Computed properties of Zr4Ni (I4/mmm)

This crystal was built from Nb4Ni (Fmmm; itself a constructed crystal) by replacing Nb by Zr.

How was it computed?
We optimised the atoms and lattice with plane-wave r2SCAN in VASP, keeping the symmetry. For comparison we relaxed it with PBEsol (VASP), the machine-learned potential SevenNet-0 and SOGGA (VASP).

Computing times, on virtual CPUs of a shared Intel Xeon server
Method | k-points | One run
r2SCAN (VASP) | 15×15×15 | not given
PBEsol (VASP) | 15×15×15 | not given
SOGGA (VASP) | 15×15×15 | not given
SevenNet-0 | n/a | under 1 s on 1 CPU
PBEsol+DMFT (w2dynamics) | 12×12×12 | 7.5 min on 8 CPUs
One run is the wall time to compute the 5-atom cell from scratch, at fixed geometry with those k-points, plus any analysis of its bands, orbitals and charges, which differs between methods. DMFT's k-points and times are for primitive cells, which can have fewer atoms, and one run covers its bands and all the iterations of its loop.

The cell's proportions changed by 53% as it relaxed. The properties listed below are for a state with no moment on Ni. SOGGA is a GGA for solids, which keeps the gradient expansion to second order. The density of states is a broadened average over interpolated bands, and can be 20% or more from the value at the Fermi level itself.

Where are the atoms?
The crystal is tetragonal (I4/mmm). Its primitive cell in extended XYZ format, in Å:
5
Lattice="2.2783 2.2782 0 -2.2783 2.2782 0 2.2783 0 9.8121" pbc="T T T"
Ni 0 0 0
Zr 2.278 2.278 3.778
Zr 0 2.278 6.034
Zr 2.278 2.278 8.219
Zr 0 2.278 1.593

What does the calculation predict?
Property | Method and value
Formation energy (eV/atom) | r2SCAN gives −0.135, PBEsol gives −0.164, SevenNet-0 gives −0.130, SOGGA gives −0.157
Volume per atom (Å³) | r2SCAN gives 20.37, PBEsol gives 19.59, SevenNet-0 gives 20.66, SOGGA gives 19.49
Bulk modulus (GPa) | SevenNet-0 gives 103
Density of states at E_F (states/eV per atom) | r2SCAN gives 1.04, PBEsol gives 1.04, SOGGA gives 1.03

It has no band gap in r2SCAN, and the states at the Fermi level are mainly Zr d. Dynamical mean-field theory (PBEsol+DMFT in w2dynamics; U = 8.5 eV and J = 0.93 eV on Ni d) describes the paramagnet at 600 K. Such results depend on U and J. The paramagnet is a Fermi liquid. It has a mass enhancement of 1.1 and no large unscreened d moment.

What is known of its stability?
At 0 K, SevenNet-0 finds it unstable, with imaginary vibration in a supercell of 80 atoms (down to 52i cm⁻¹).